Crystal record: SiGeS2Se2 (P21)

SiGeS2Se2 was derived from SiSSe (P21/c; itself a constructed crystal) by replacing 50% of the Si by Ge in an ordered pattern.

Our DFT code relaxed the cell in r2SCAN+D3(BJ), with our DFT code's soft PAW datasets, plane waves to 500 eV, Gaussian smearing of 0.02 eV. A copy was also relaxed with the hybrid HSE06+D3(BJ) (our DFT code) and rVV10 (our DFT code).

Computing times, on virtual CPUs of a shared AMD EPYC server
Method | k-points | One run
r2SCAN+D3(BJ) (our DFT code) | 4×3×4 | 93 s on 1 CPU
r2SCAN+D3(BJ) (GPAW) | 4×3×4 | not given
rVV10 (our DFT code) | 4×3×4 | 54 s on 1 CPU
SCAN (VASP) | 4×3×4 | not given
DD-RSH-CAM (VASP) | 2×2×2 | not given
HSE06+D3(BJ) (our DFT code) | 3×2×3 | 2.6 min on 1 CPU
One run is the wall time to compute the 12-atom cell from scratch, at fixed geometry with those k-points, plus any analysis of its bands, orbitals and charges, which differs between methods. One run of DD-RSH-CAM (VASP) leaves out the run for its permittivity. Semilocal runs correct the energies, forces and stresses of HSE06+D3(BJ) (our DFT code) for a coarse k-mesh, and a single run's time leaves them out.

The formation energy's elemental references include the S8 molecule. HSE06+D3(BJ) (our DFT code): In tests on layered crystals, this functional made a layer's own lattice about 1% too small, and put the layers about 3% too close. The HSE06+D3(BJ) k-mesh is coarse, which can put its gap about 0.05 eV off.

data_SiGeS2Se2
_symmetry_space_group_name_H-M 'P21'
_symmetry_Int_Tables_number 4
_cell_length_a 6.252
_cell_length_b 7.761
_cell_length_c 6.676
_cell_angle_alpha 90
_cell_angle_beta 108.09
_cell_angle_gamma 90
loop_
_atom_site_label
_atom_site_fract_x
_atom_site_fract_y
_atom_site_fract_z
Ge1 0.1171 0.3649 0.8689
Si1 0.3775 0.631 0.1303
S1 0.2647 0.3913 0.219
S2 0.7617 0.1214 0.2051
Se1 0.2784 0.8711 0.2741
Se2 0.24 0.1202 0.7284

Property | r2SCAN+D3(BJ) | HSE06+D3(BJ) | rVV10
Band gap (eV) | 2.37 | 2.93 | 1.59
Formation energy (eV/atom) | −0.521 | −0.528 | −0.427
Volume per atom (Å³) | 25.66 | 24.28 | 25.96
Bulk modulus (GPa) | n/a | 19 | 18
Harmonic-mean electron mass (m_e) | 0.907 | 0.781 | 0.803

In r2SCAN+D3(BJ) the gap is indirect; the valence edge is mainly Se p and S p; the conduction edge is mainly Ge s, Se p and S p. BEEF-vdW in the program VASP disagrees on the harmonic-mean electron mass, giving 1.381 m_e. The hybrid DD-RSH-CAM in the program VASP disagrees on the band gap, giving 3.72 eV.

At 0 K, r2SCAN+D3(BJ) finds no imaginary vibration at the zone centre.